Relaxed point defects in TlAgPbAs2S5 (P-1)

Each is one defect in a periodic cell, named by the atoms that it adds and removes. Nearby atoms may have rearranged, and its site needn't be the most stable one. Unless it was free, the lattice is the bulk crystal's, which may come from another functional.

Cl in place of one S atom (Ag6As12ClPb6S29Tl6, charge +1), relaxed in r2SCAN+rVV10:
60
Lattice="-5.5226 3.2673 8.1304 -6.9217 4.2491 -8.2997 -11.0673 -7.3155 -0.1216" pbc="T T T"
As -11.193 1.281 -7.238
S -16.961 -3.454 -6.313
As -17.256 -1.27 -5.861
S -9.755 2.142 -5.714
Tl -14.424 0.659 -5.318
S -19.34 -1.251 -5.069
Ag -14.829 -3.746 -4.996
S -11.513 -1.321 -4.99
Ag -11.511 3.748 -5.008
Ag -11.02 0.722 -3.583
S -14.293 -1.748 -3.536
Tl -11.533 -3.741 -3.157
Tl -8.17 3.683 -3.15
S -12.797 2.272 -2.791
As -16.385 -1.74 -2.728
S -5.02 2.163 -2.646
As -8.819 -1.768 -2.488
S -16.672 0.445 -2.311
S -8.867 0.422 -2.243
As -14.651 -4.294 -1.255
As -11.392 3.126 -1.249
Pb -21.627 0.15 -1.079
Pb -13.761 0.049 -1.002
S -19.416 -1.575 -0.921
S -11.52 -1.678 -0.825
S -3.788 -1.722 -0.753
Pb -5.969 0.053 -0.722
S -15.81 -2.405 -0.575
S -12.551 5.016 -0.574
S -8.042 -2.502 -0.434
S -15.53 2.699 0.188
S -10.868 -4.83 0.283
S -7.725 2.585 0.324
Cl -19.69 1.907 0.467
S -11.951 1.877 0.544
Pb -17.517 0.139 0.555
Pb -1.883 0.038 0.736
Pb -9.728 0.187 0.706
S -4.105 1.778 0.674
As -12.047 -2.948 0.964
As -8.884 4.49 0.993
S -14.691 -0.19 1.832
S -6.814 -0.249 2.093
As -14.957 1.991 2.315
S -18.528 -1.997 2.4
S -10.661 -2.048 2.507
As -7.173 1.939 2.494
Tl -15.391 -3.392 2.832
Tl -12.077 3.9 2.915
Ag -12.506 -0.484 2.962
S -9.267 1.866 3.297
Ag -11.901 -3.476 4.678
S -4.138 1.501 4.773
Ag -8.773 3.847 4.791
S -12.152 1.163 4.857
Tl -8.821 -0.607 5.038
S -13.72 -1.919 5.376
As -6.219 1.441 5.574
S -6.569 3.61 6.001
As -12.241 -0.66 6.475

Cl in place of one S atom (Ag6As12ClPb6S29Tl6, charge -1), loosely relaxed in r2SCAN+rVV10:
60
Lattice="-5.5226 3.2673 8.1304 -6.9217 4.2491 -8.2997 -11.0673 -7.3155 -0.1216" pbc="T T T"
As -11.178 1.258 -7.228
S -16.947 -3.398 -6.272
As -17.286 -1.223 -5.839
S -9.815 2.175 -5.657
Tl -14.541 0.775 -5.412
Ag -14.732 -3.696 -5.078
S -19.38 -1.264 -5.056
S -11.479 -1.349 -4.995
S -14.291 -1.661 -3.577
Ag -10.866 0.733 -3.633
Tl -11.483 -3.827 -3.197
Cl -13.023 2.087 -3.081
Tl -8.092 3.664 -3.146
As -16.373 -1.684 -2.778
S -5.019 2.179 -2.685
As -8.569 -1.813 -2.606
S -16.721 0.464 -2.33
S -8.879 0.374 -2.154
As -14.663 -4.267 -1.3
Pb -13.779 0.111 -1.02
Pb -21.656 0.232 -1.016
S -19.503 -1.572 -0.931
Pb -5.946 0.011 -0.851
As -10.959 3.391 -0.934
S -11.611 -1.653 -0.801
S -3.726 -1.718 -0.704
S -15.796 -2.371 -0.613
S -7.947 -2.468 -0.466
S -12.449 5.05 -0.524
S -7.857 2.563 0.246
S -15.473 2.72 0.188
S -10.949 -4.784 0.308
S -19.77 1.888 0.465
S -11.858 1.866 0.46
S -4.121 1.826 0.64
Pb -17.611 -0.013 0.726
Pb -9.739 0.074 0.659
As -9.251 4.296 0.71
Pb -1.888 0.109 0.77
As -12.131 -2.902 0.99
S -14.548 -0.176 1.838
S -6.833 -0.186 2.01
As -14.931 1.979 2.316
As -7.166 2.011 2.425
S -10.728 -2.075 2.544
S -18.31 -1.885 2.581
Tl -15.463 -3.295 2.813
Tl -12.155 3.863 2.856
Ag -4.603 -0.357 3.127
Ag -12.468 -0.449 3.227
S -9.215 1.926 3.288
Ag -8.647 4.047 4.579
Ag -11.979 -3.532 4.745
S -11.999 1.532 4.712
S -4.217 1.509 4.744
Tl -9.076 -0.504 5.076
S -13.726 -1.908 5.411
As -6.253 1.383 5.613
S -6.607 3.562 6.067
As -12.318 -1.11 6.985

Cl in place of one S atom (Ag6As12ClPb6S29Tl6, atomic moments summing to 0.6 μB), relaxed in r2SCAN+rVV10:
60
Lattice="-5.5226 3.2673 8.1304 -6.9217 4.2491 -8.2997 -11.0673 -7.3155 -0.1216" pbc="T T T"
As -11.176 1.263 -7.235
S -16.962 -3.401 -6.281
As -17.281 -1.221 -5.859
S -9.78 2.15 -5.684
Tl -14.538 0.797 -5.374
Ag -11.494 3.847 -5.173
S -19.371 -1.264 -5.062
Ag -14.776 -3.66 -5.026
S -11.495 -1.374 -4.987
Ag -10.83 0.726 -3.676
S -14.312 -1.657 -3.561
Tl -11.453 -3.767 -3.174
Tl -8.118 3.646 -3.139
Cl -12.98 2.047 -3.044
As -16.395 -1.704 -2.747
S -4.991 2.181 -2.689
As -8.57 -1.801 -2.588
S -16.733 0.464 -2.315
S -8.868 0.386 -2.15
As -14.647 -4.268 -1.285
Pb -13.791 0.069 -1.022
Pb -21.63 0.179 -1.008
S -19.429 -1.588 -0.922
As -11.036 3.376 -0.854
S -11.585 -1.667 -0.827
Pb -5.946 0.007 -0.843
S -3.72 -1.724 -0.718
S -15.803 -2.382 -0.598
S -7.962 -2.475 -0.452
S -12.538 4.998 -0.488
S -15.512 2.676 0.188
S -10.937 -4.79 0.283
S -7.742 2.589 0.306
S -19.777 1.896 0.456
S -11.897 1.866 0.518
Pb -17.567 0.146 0.609
S -4.104 1.81 0.646
Pb -9.729 0.089 0.671
Pb -1.868 0.108 0.759
As -12.124 -2.916 0.967
As -8.928 4.45 0.957
S -14.59 -0.22 1.866
S -6.812 -0.242 2.025
As -14.94 1.946 2.322
S -18.521 -1.973 2.429
S -10.722 -2.072 2.516
As -7.142 1.936 2.465
Tl -15.414 -3.442 2.884
Tl -12.122 3.872 2.894
Ag -12.48 -0.471 3.23
S -9.223 1.891 3.275
Ag -11.98 -3.512 4.713
S -12.007 1.507 4.716
Ag -8.702 3.891 4.744
S -4.162 1.411 4.799
Tl -9.145 -0.512 5.097
S -13.751 -1.921 5.424
As -6.231 1.352 5.612
S -6.546 3.543 6.014
As -12.328 -1.095 6.971

Cl in place of one S atom (Ag6As12ClPb6S29Tl6, charge +1), relaxed in HSE06:
60
Lattice="-5.5226 3.2673 8.1304 -6.9217 4.2491 -8.2997 -11.0673 -7.3155 -0.1216" pbc="T T T"
As -11.192 1.249 -7.246
S -16.964 -3.404 -6.337
As -17.279 -1.246 -5.874
S -9.819 2.159 -5.721
Tl -14.559 0.726 -5.379
S -19.351 -1.275 -5.072
Ag -14.818 -3.668 -5.012
S -11.491 -1.37 -5.002
Ag -10.708 0.699 -3.738
S -14.316 -1.663 -3.552
Tl -11.373 -3.708 -3.136
Tl -8.061 3.664 -3.145
As -16.389 -1.706 -2.752
Cl -12.782 2.205 -2.842
S -4.956 2.201 -2.671
As -8.564 -1.801 -2.575
S -16.706 0.447 -2.293
S -8.858 0.366 -2.097
As -14.616 -4.249 -1.301
As -11.386 3.2 -1.167
Pb -21.585 0.185 -1.024
S -19.414 -1.608 -0.915
Pb -13.867 -0.092 -0.908
S -11.606 -1.685 -0.753
Pb -5.935 0.028 -0.829
S -3.735 -1.724 -0.699
S -15.776 -2.373 -0.622
S -12.702 4.891 -0.603
S -7.949 -2.473 -0.472
S -15.55 2.66 0.201
S -10.94 -4.799 0.309
S -7.709 2.615 0.336
S -19.783 1.909 0.427
S -11.912 1.908 0.495
Pb -17.582 0.172 0.56
S -4.081 1.82 0.607
Pb -9.729 0.083 0.686
Pb -1.867 0.115 0.735
As -12.118 -2.959 1.016
As -8.871 4.474 0.999
S -14.626 -0.221 1.866
S -6.832 -0.223 1.998
As -14.951 1.952 2.301
S -18.55 -1.975 2.393
S -10.725 -2.082 2.519
As -7.166 1.938 2.458
Tl -15.398 -3.479 2.869
Tl -12.14 3.911 2.915
Ag -4.567 -0.328 3.058
Ag -12.509 -0.485 3.237
S -9.242 1.915 3.249
Ag -11.944 -3.519 4.705
S -12.032 1.512 4.707
Ag -8.683 3.885 4.747
S -4.159 1.409 4.823
Tl -9.196 -0.443 5.09
S -13.727 -1.931 5.445
As -6.246 1.426 5.551
S -6.528 3.577 6.036
As -12.33 -1.071 6.96

Cl in place of one S atom (Ag6As12ClPb6S29Tl6, atomic moments summing to 0.5 μB), relaxed in HSE06:
60
Lattice="-5.5226 3.2673 8.1304 -6.9217 4.2491 -8.2997 -11.0673 -7.3155 -0.1216" pbc="T T T"
As -11.183 1.251 -7.229
S -16.971 -3.374 -6.321
As -17.294 -1.215 -5.869
S -9.81 2.141 -5.698
Tl -14.55 0.766 -5.385
S -19.366 -1.263 -5.07
Ag -11.53 3.836 -5.144
Ag -14.81 -3.659 -5.024
S -11.487 -1.36 -4.991
S -14.324 -1.658 -3.557
Ag -10.816 0.736 -3.644
Tl -11.424 -3.724 -3.164
Tl -8.094 3.68 -3.133
Cl -12.991 2.032 -3.047
As -16.387 -1.709 -2.739
S -4.957 2.184 -2.678
As -8.56 -1.803 -2.584
S -16.727 0.439 -2.272
S -8.857 0.364 -2.121
As -14.637 -4.252 -1.292
Pb -13.785 0.079 -1.016
Pb -21.615 0.188 -1.006
S -19.432 -1.596 -0.882
As -11.033 3.383 -0.874
S -11.589 -1.674 -0.803
Pb -5.931 0.017 -0.842
S -3.721 -1.733 -0.691
S -15.785 -2.381 -0.622
S -7.951 -2.477 -0.476
S -12.518 5.006 -0.51
S -15.532 2.676 0.215
S -10.958 -4.791 0.305
S -7.755 2.594 0.331
S -19.77 1.905 0.426
S -11.891 1.872 0.475
Pb -17.573 0.144 0.602
S -4.094 1.817 0.614
Pb -9.741 0.079 0.672
Pb -1.878 0.089 0.752
As -12.133 -2.928 0.969
As -8.916 4.446 0.989
S -14.609 -0.193 1.835
S -6.814 -0.222 1.979
As -14.95 1.955 2.316
S -18.545 -1.977 2.411
S -10.754 -2.076 2.501
As -7.148 1.933 2.45
Tl -15.431 -3.477 2.876
Tl -12.144 3.844 2.882
Ag -12.521 -0.472 3.234
S -9.21 1.885 3.269
Ag -11.949 -3.515 4.71
S -12.015 1.507 4.723
Ag -8.663 3.888 4.73
S -4.163 1.411 4.812
Tl -9.113 -0.498 5.103
S -13.729 -1.919 5.436
As -6.216 1.351 5.632
S -6.536 3.524 6.054
As -12.327 -1.079 6.96

Cl in place of one S atom (Ag6As12ClPb6S29Tl6, charge -1), relaxed in HSE06:
60
Lattice="-5.5226 3.2673 8.1304 -6.9217 4.2491 -8.2997 -11.0673 -7.3155 -0.1216" pbc="T T T"
As -11.184 1.251 -7.222
S -16.953 -3.371 -6.306
As -17.296 -1.214 -5.852
S -9.843 2.173 -5.675
Tl -14.554 0.746 -5.394
Ag -14.752 -3.7 -5.083
S -19.372 -1.266 -5.065
S -11.472 -1.345 -5.006
S -14.299 -1.662 -3.572
Ag -10.844 0.73 -3.627
Tl -11.481 -3.816 -3.222
Cl -13.008 2.069 -3.07
Tl -8.059 3.702 -3.143
As -16.364 -1.687 -2.775
S -4.99 2.186 -2.675
As -8.556 -1.816 -2.595
S -16.713 0.439 -2.3
S -8.868 0.35 -2.125
As -14.653 -4.251 -1.309
Pb -13.777 0.114 -1.018
Pb -21.643 0.24 -1.014
S -19.516 -1.592 -0.891
Pb -5.935 0.02 -0.856
As -10.948 3.401 -0.946
S -11.614 -1.663 -0.771
S -3.721 -1.723 -0.677
S -15.786 -2.372 -0.643
S -7.934 -2.473 -0.482
S -12.415 5.058 -0.53
S -15.482 2.731 0.209
S -10.962 -4.78 0.325
S -7.894 2.556 0.257
S -19.783 1.903 0.443
S -11.845 1.887 0.432
S -4.119 1.833 0.606
Pb -17.623 -0.025 0.744
Pb -9.749 0.061 0.659
As -9.271 4.277 0.718
Pb -1.898 0.103 0.769
As -12.141 -2.916 0.997
S -14.559 -0.155 1.814
S -6.838 -0.16 1.964
As -14.942 1.986 2.305
As -7.182 2.015 2.397
S -10.747 -2.085 2.528
S -18.315 -1.879 2.582
Tl -15.504 -3.322 2.797
Tl -12.175 3.838 2.851
Ag -4.636 -0.362 3.143
Ag -12.491 -0.449 3.235
S -9.204 1.921 3.284
Ag -8.605 4.045 4.572
Ag -11.951 -3.539 4.742
S -12.004 1.536 4.72
S -4.227 1.523 4.738
Tl -9.066 -0.484 5.084
S -13.701 -1.904 5.429
As -6.234 1.385 5.641
S -6.589 3.543 6.11
As -12.311 -1.096 6.984

Ge in place of one As atom (Ag6As11GePb6S30Tl6, charge -1), relaxed in r2SCAN+rVV10:
60
Lattice="-5.5226 3.2673 8.1304 -6.9217 4.2491 -8.2997 -11.0673 -7.3155 -0.1216" pbc="T T T"
As -11.187 1.275 -7.235
S -16.954 -3.388 -6.326
As -17.235 -1.209 -5.9
S -9.77 2.114 -5.707
Tl -14.417 0.694 -5.381
S -19.317 -1.214 -5.086
Ag -14.804 -3.676 -5.028
S -11.518 -1.336 -4.98
Ag -11.546 3.703 -5.002
S -14.315 -1.688 -3.541
Ag -11.033 0.663 -3.521
Tl -8.304 3.727 -3.16
Tl -11.361 -3.79 -3.142
S -12.795 2.23 -2.77
As -16.403 -1.709 -2.727
S -5.038 2.192 -2.697
As -8.565 -1.763 -2.624
S -16.697 0.476 -2.307
S -8.889 0.417 -2.189
As -14.659 -4.266 -1.313
As -11.407 3.133 -1.222
Pb -21.703 0.033 -1.143
S -19.411 -1.606 -0.919
Pb -13.779 0.082 -0.937
S -11.58 -1.659 -0.829
Pb -5.972 0.03 -0.847
S -3.767 -1.713 -0.728
S -15.816 -2.395 -0.583
S -7.963 -2.455 -0.48
S -12.564 4.964 -0.526
S -15.554 2.656 0.183
S -10.9 -4.758 0.265
S -7.65 2.596 0.347
S -19.774 1.917 0.421
Pb -17.573 0.193 0.549
Pb -1.86 0.058 0.638
S -11.933 1.829 0.557
S -4.068 1.793 0.614
Pb -9.72 0.118 0.66
As -12.086 -2.906 0.981
As -8.848 4.459 1.006
S -14.638 -0.204 1.924
S -6.806 -0.27 2.053
As -14.959 1.977 2.333
S -18.521 -1.968 2.418
S -10.686 -2.026 2.514
As -7.135 1.902 2.529
Tl -12.158 3.973 2.803
Tl -15.311 -3.536 2.892
Ag -12.471 -0.447 3.224
S -9.249 1.902 3.246
Ag -11.942 -3.497 4.722
S -12.017 1.564 4.685
Ag -8.759 3.889 4.743
S -4.111 1.431 4.782
Tl -8.828 -0.483 5.036
S -13.743 -1.923 5.395
Ge -6.311 1.388 5.529
S -6.595 3.646 6.015
As -12.327 -1.079 6.935

Ge in place of one As atom (Ag6As11GePb6S30Tl6, charge +1), loosely relaxed in r2SCAN+rVV10:
60
Lattice="-5.5226 3.2673 8.1304 -6.9217 4.2491 -8.2997 -11.0673 -7.3155 -0.1216" pbc="T T T"
S -14.214 -1.33 -7.672
As -11.026 1.317 -7.309
S -16.893 -3.389 -6.31
As -17.222 -1.214 -5.884
S -9.733 2.192 -5.715
Tl -14.56 0.777 -5.288
Ag -11.569 3.735 -5.175
S -19.319 -1.245 -5.11
S -11.472 -1.144 -5.113
Ag -14.782 -3.747 -4.951
S -14.309 -1.704 -3.508
Ag -11.007 0.806 -3.48
Tl -11.251 -3.698 -3.375
Tl -8.195 3.694 -3.155
As -16.428 -1.732 -2.747
S -13.005 2.115 -2.698
S -4.945 2.177 -2.67
As -8.514 -1.781 -2.639
S -16.718 0.449 -2.327
S -8.813 0.411 -2.251
As -14.627 -4.289 -1.236
Pb -13.852 -0.274 -1.006
Pb -21.517 0.284 -1.033
S -11.489 -1.688 -0.896
S -19.402 -1.571 -0.941
Pb -5.936 0.017 -0.833
Ge -12.996 2.966 -0.677
S -15.88 -2.433 -0.575
S -7.969 -2.462 -0.48
S -12.495 5.118 -0.536
S -15.246 2.653 0.076
S -10.843 -4.794 0.256
S -7.707 2.614 0.272
Pb -17.584 0.104 0.54
Pb -9.708 0.161 0.542
Pb -1.776 0.09 0.693
S -4.086 1.755 0.659
As -12.034 -2.921 0.914
S -11.961 1.844 0.855
As -8.888 4.477 0.975
S -6.871 -0.258 2.02
S -14.758 -0.278 2.086
S -18.499 -1.974 2.361
S -10.642 -2.022 2.438
As -14.872 1.907 2.413
As -7.13 1.944 2.425
Tl -15.336 -3.53 2.872
Tl -12.03 3.979 3.038
Ag -12.455 -0.484 3.146
S -9.204 1.956 3.241
Ag -11.934 -3.482 4.639
S -4.12 1.36 4.74
S -11.949 1.477 4.704
Ag -8.657 3.889 4.781
Tl -9.143 -0.472 4.983
S -13.672 -1.902 5.419
As -6.185 1.422 5.548
S -6.438 3.619 5.936
As -12.276 -1.04 6.969
S -9.182 1.61 7.352

Ge in place of one As atom (Ag6As11GePb6S30Tl6, atomic moments summing to 0.6 μB), relaxed in r2SCAN+rVV10:
60
Lattice="-5.5226 3.2673 8.1304 -6.9217 4.2491 -8.2997 -11.0673 -7.3155 -0.1216" pbc="T T T"
As -11.169 1.269 -7.237
S -16.939 -3.407 -6.31
As -17.273 -1.238 -5.856
S -9.769 2.145 -5.7
Tl -14.452 0.719 -5.347
S -19.364 -1.279 -5.063
Ag -14.782 -3.673 -5.02
S -11.519 -1.286 -4.971
Ag -11.572 3.708 -4.987
S -14.319 -1.683 -3.536
Ag -10.965 0.714 -3.467
Tl -11.376 -3.717 -3.192
Tl -8.406 3.696 -3.043
S -12.872 2.201 -2.883
As -16.412 -1.726 -2.728
S -4.995 2.192 -2.696
As -8.522 -1.798 -2.647
S -16.716 0.461 -2.303
S -8.819 0.386 -2.22
As -14.639 -4.276 -1.291
Ge -11.606 3.045 -1.231
Pb -21.625 0.183 -1.03
S -19.422 -1.563 -0.907
Pb -13.777 0.048 -0.949
Pb -5.922 0.016 -0.854
S -11.565 -1.679 -0.841
S -15.805 -2.397 -0.577
S -12.539 5.04 -0.576
S -7.964 -2.475 -0.494
S -15.489 2.681 0.209
S -10.92 -4.793 0.297
S -7.708 2.612 0.274
S -19.765 1.927 0.446
Pb -9.694 0.096 0.644
Pb -17.548 0.205 0.569
S -11.917 1.787 0.594
S -4.082 1.788 0.632
Pb -1.865 0.052 0.745
As -12.086 -2.909 0.971
As -8.869 4.484 1.006
S -14.656 -0.196 1.943
S -6.8 -0.255 1.997
S -18.511 -1.976 2.409
As -7.11 1.926 2.418
As -14.952 1.988 2.365
S -10.674 -2.045 2.5
Tl -15.352 -3.432 2.806
Tl -12.112 3.919 2.887
Ag -12.474 -0.475 3.182
S -9.189 1.888 3.24
Ag -11.957 -3.53 4.707
S -11.958 1.497 4.685
S -4.171 1.487 4.747
Ag -8.73 3.883 4.724
Tl -9.071 -0.519 5.052
S -13.723 -1.93 5.406
As -6.247 1.448 5.586
S -6.561 3.628 6.01
As -12.313 -1.076 6.943
S -9.24 1.537 7.397

Sn in place of one As atom (Ag6As11Pb6S30SnTl6, charge -1), relaxed in r2SCAN+rVV10:
60
Lattice="-5.5226 3.2673 8.1304 -6.9217 4.2491 -8.2997 -11.0673 -7.3155 -0.1216" pbc="T T T"
As -11.174 1.272 -7.228
S -16.929 -3.374 -6.322
As -17.197 -1.196 -5.899
S -9.762 2.111 -5.702
Tl -14.375 0.694 -5.368
S -19.282 -1.2 -5.091
Ag -14.784 -3.685 -5.022
S -11.513 -1.32 -4.982
Ag -11.534 3.717 -5.029
S -14.304 -1.691 -3.538
Ag -11.038 0.683 -3.526
Tl -11.356 -3.811 -3.163
Tl -8.314 3.74 -3.172
As -16.394 -1.709 -2.73
S -5.055 2.21 -2.689
S -12.779 2.256 -2.732
As -8.562 -1.772 -2.626
S -16.685 0.479 -2.306
S -8.885 0.407 -2.198
As -14.661 -4.257 -1.315
Pb -21.716 0.008 -1.159
As -11.37 3.104 -1.165
S -19.4 -1.592 -0.925
Pb -5.971 0.038 -0.855
Pb -13.772 0.083 -0.936
S -11.582 -1.673 -0.846
S -3.755 -1.704 -0.717
S -15.818 -2.39 -0.583
S -7.952 -2.453 -0.48
S -12.483 4.933 -0.392
S -15.534 2.663 0.179
S -10.866 -4.752 0.267
S -7.65 2.594 0.326
S -19.771 1.919 0.423
Pb -17.564 0.194 0.548
Pb -9.714 0.086 0.641
S -11.929 1.776 0.585
S -4.073 1.802 0.616
Pb -1.843 0.108 0.653
As -12.085 -2.92 0.961
As -8.842 4.464 0.988
S -14.652 -0.209 1.927
S -6.802 -0.274 2.036
As -14.955 1.977 2.332
S -18.51 -1.977 2.404
S -10.697 -2.03 2.502
As -7.145 1.898 2.502
Tl -12.162 3.997 2.79
Tl -15.281 -3.563 2.909
Ag -12.482 -0.451 3.215
S -9.268 1.908 3.21
Ag -11.932 -3.495 4.73
S -12.014 1.557 4.678
Ag -8.786 3.914 4.692
S -4.035 1.411 4.781
Tl -9.153 -0.503 5.032
S -13.734 -1.921 5.395
Sn -6.442 1.301 5.526
S -6.654 3.756 6.052
As -12.324 -1.081 6.941

Sn in place of one As atom (Ag6As11Pb6S30SnTl6, charge +1), relaxed in r2SCAN+rVV10:
60
Lattice="-5.5226 3.2673 8.1304 -6.9217 4.2491 -8.2997 -11.0673 -7.3155 -0.1216" pbc="T T T"
S -14.279 -1.345 -7.699
As -11.167 1.274 -7.325
S -16.926 -3.393 -6.279
As -17.282 -1.23 -5.767
S -9.805 2.101 -5.747
Tl -14.417 0.735 -5.35
Ag -14.683 -3.588 -5.122
S -19.401 -1.283 -5.025
S -11.565 -1.272 -5.028
Ag -11.65 3.554 -4.888
S -14.314 -1.673 -3.524
Ag -11.076 0.718 -3.532
Tl -11.269 -3.741 -3.287
Tl -8.277 3.642 -3.049
As -16.422 -1.763 -2.785
As -8.482 -1.785 -2.77
S -12.912 2.232 -2.775
S -5.006 2.235 -2.78
S -16.773 0.399 -2.293
S -8.887 0.381 -2.273
As -14.659 -4.218 -1.358
As -11.489 3.124 -1.251
Pb -5.878 0.024 -1.036
Pb -21.677 0.175 -0.994
S -19.519 -1.65 -0.872
Pb -13.805 0.046 -0.925
S -11.637 -1.743 -0.846
S -15.923 -2.447 -0.625
S -7.96 -2.444 -0.605
S -12.78 4.858 -0.461
S -15.568 2.62 0.143
S -10.863 -4.773 0.389
Pb -9.73 -0.054 0.503
Pb -17.576 0.197 0.528
S -11.876 1.802 0.539
S -4.114 1.81 0.548
S -7.989 2.468 0.459
Pb -1.899 0.164 0.829
As -12.113 -2.95 1.001
As -8.94 4.506 1.107
S -6.674 -0.337 1.783
S -14.702 -0.198 1.936
As -6.708 1.83 2.245
As -15 1.997 2.317
S -18.453 -2.015 2.397
S -10.728 -2.061 2.536
Tl -15.144 -3.475 2.771
Tl -12.295 4.059 2.803
Ag -12.481 -0.412 3.084
S -8.303 1.655 3.961
Ag -8.654 4.121 4.532
S -11.905 1.546 4.571
S -4.323 1.433 4.66
Ag -12.015 -3.565 4.775
Tl -9.496 -0.854 5.219
S -13.778 -1.956 5.398
Sn -6.476 1.691 5.702
S -17.698 -3.309 6.113
As -12.374 -1.102 6.918
S -9.178 1.531 7.299

Sn in place of one As atom (Ag6As11Pb6S30SnTl6, atomic moments summing to 0.7 μB), relaxed in r2SCAN+rVV10:
60
Lattice="-5.5226 3.2673 8.1304 -6.9217 4.2491 -8.2997 -11.0673 -7.3155 -0.1216" pbc="T T T"
S -14.243 -1.345 -7.675
As -11.159 1.276 -7.196
S -16.954 -3.392 -6.262
As -17.3 -1.219 -5.834
S -9.755 2.173 -5.672
Tl -14.495 0.736 -5.341
S -19.396 -1.272 -5.051
Ag -14.766 -3.657 -5.025
Ag -11.601 3.706 -5.016
S -11.526 -1.247 -4.939
S -14.307 -1.678 -3.534
Ag -10.934 0.769 -3.428
Tl -11.369 -3.718 -3.212
Tl -8.05 3.642 -3.117
S -12.962 2.143 -2.958
As -16.385 -1.705 -2.721
S -4.993 2.185 -2.693
As -8.512 -1.81 -2.645
S -16.719 0.476 -2.308
S -8.794 0.377 -2.236
Sn -11.343 3.092 -1.361
As -14.646 -4.264 -1.281
Pb -21.654 0.17 -1.01
S -11.566 -1.685 -0.858
S -19.429 -1.557 -0.941
Pb -13.748 0.114 -0.945
Pb -5.926 0.003 -0.848
S -3.727 -1.733 -0.707
S -15.832 -2.406 -0.574
S -7.961 -2.482 -0.49
S -12.594 5.115 -0.524
S -7.724 2.615 0.247
S -15.487 2.686 0.237
S -10.924 -4.795 0.309
Pb -17.553 0.213 0.552
S -11.904 1.722 0.617
S -4.099 1.788 0.632
Pb -9.712 0.053 0.661
Pb -1.859 0.054 0.746
As -12.109 -2.908 0.951
As -8.865 4.498 0.974
S -14.706 -0.206 1.966
S -6.811 -0.25 1.987
S -18.513 -1.968 2.385
As -7.118 1.931 2.392
As -14.964 1.977 2.394
S -10.71 -2.048 2.497
Tl -12.105 3.848 2.838
Tl -15.367 -3.478 2.851
Ag -12.508 -0.471 3.162
S -9.189 1.886 3.224
Ag -11.978 -3.542 4.739
S -11.947 1.473 4.691
Ag -8.729 3.909 4.665
S -4.223 1.43 4.804
Tl -9.088 -0.515 5.065
S -13.744 -1.937 5.412
As -6.313 1.455 5.641
S -6.586 3.655 5.993
As -12.323 -1.092 6.947

Sn in place of one As atom (Ag6As11Pb6S30SnTl6, charge +3), loosely relaxed in r2SCAN+rVV10:
60
Lattice="-5.5226 3.2673 8.1304 -6.9217 4.2491 -8.2997 -11.0673 -7.3155 -0.1216" pbc="T T T"
S -14.291 -1.299 -7.588
As -11.182 1.196 -7.234
S -16.957 -3.389 -6.216
As -17.323 -1.197 -5.8
S -9.925 2.164 -5.598
Tl -14.508 0.756 -5.241
S -19.436 -1.277 -5.068
Ag -14.79 -3.686 -4.945
S -11.561 -1.308 -4.923
Ag -10.855 0.771 -3.567
Tl -7.733 3.412 -3.557
S -14.394 -1.682 -3.477
Tl -11.348 -3.759 -3.14
As -16.501 -1.708 -2.716
S -4.99 2.118 -2.702
As -8.5 -1.761 -2.632
S -8.754 0.427 -2.188
S -16.793 0.459 -2.243
S -12.424 1.933 -1.996
Sn -10.532 3.911 -1.792
As -14.69 -4.289 -1.27
S -19.512 -1.571 -0.932
Pb -14.008 -0.218 -0.871
Pb -21.683 0.289 -0.937
S -11.646 -1.724 -0.848
Pb -5.898 0 -0.835
S -15.97 -2.48 -0.571
S -7.952 -2.445 -0.488
S -12.435 5.141 -0.547
S -11.844 1.853 -0.008
S -10.936 -4.806 0.335
S -7.702 2.648 0.295
S -15.383 2.677 0.306
Pb -9.789 0.039 0.485
Pb -1.869 0.045 0.712
Pb -17.579 0.299 0.679
S -4.1 1.77 0.66
As -12.132 -2.928 0.988
As -8.864 4.514 1.042
S -14.649 -0.252 2.04
S -6.926 -0.285 1.995
S -18.498 -1.924 2.405
As -7.256 1.881 2.417
S -10.701 -2.022 2.463
As -14.972 1.926 2.464
Tl -12.055 3.736 2.621
Tl -15.478 -3.347 2.754
Ag -4.673 -0.32 3.021
S -9.353 1.861 3.175
Ag -12.457 -0.511 3.292
Ag -8.721 3.886 4.569
Ag -11.99 -3.536 4.692
S -11.946 1.516 4.693
S -4.301 1.46 4.724
Tl -9.177 -0.526 5.071
S -13.717 -1.923 5.437
As -6.377 1.457 5.726
S -6.661 3.658 5.998
As -12.337 -1.085 7.008
S -9.221 1.48 7.426
